Relaxed point defects in RaAl4 (I4/mmm)

Each is one defect in a periodic cell, named by the atoms that it adds and removes. Nearby atoms may have rearranged, and its site needn't be the most stable one. Unless it was free, the lattice is the bulk crystal's, which may come from another functional.

One interstitial H atom (Al8HRa2), relaxed in r2SCAN with the lattice free:
11
Lattice="-4.7659 -4.6612 0.0011 -4.7775 4.6727 -0.0004 7.1665 -7.0082 -5.6523" pbc="T T T"
Ra -2.325 -6.947 -5.522
Al 0.151 -9.266 -4.305
Al -0.041 -4.581 -4.2
H 1.801 -4.598 -4.193
Al -2.429 -4.542 -2.775
Al -4.74 -2.329 -2.804
Al -0.04 -2.185 -2.798
Al -2.075 0.058 -2.697
Al -7.138 -2.232 -1.406
Al -2.399 -2.25 -1.335
Ra -4.745 0.114 -0.042
